Relaxed crystal structures

LiGaS2 (I-42d), relaxed in r2SCANh:
{"group": "I-42d", "cell": {"a": 5.577, "c": 10.28}, "sites": [["Li", "4a", 0, 0, 0], ["Ga", "4b", 0, 0, 0.5], ["S", "8d", 0.2734, 0.25, 0.125]]}

CaBeS2 (I-42d), relaxed in r2SCANh:
{"group": "I-42d", "cell": {"a": 6.271, "c": 7.693}, "sites": [["Ca", "4a", 0, 0, 0], ["Be", "4b", 0, 0, 0.5], ["S", "8d", 0.3323, 0.25, 0.125]]}

LiAlS2 (P-4m2), relaxed in r2SCANh:
{"group": "P-4m2", "cell": {"a": 3.688, "c": 5.72}, "sites": [["Al", "1a", 0, 0, 0], ["Li", "1c", 0.5, 0.5, 0.5], ["S", "2g", 0, 0.5, 0.2311]]}
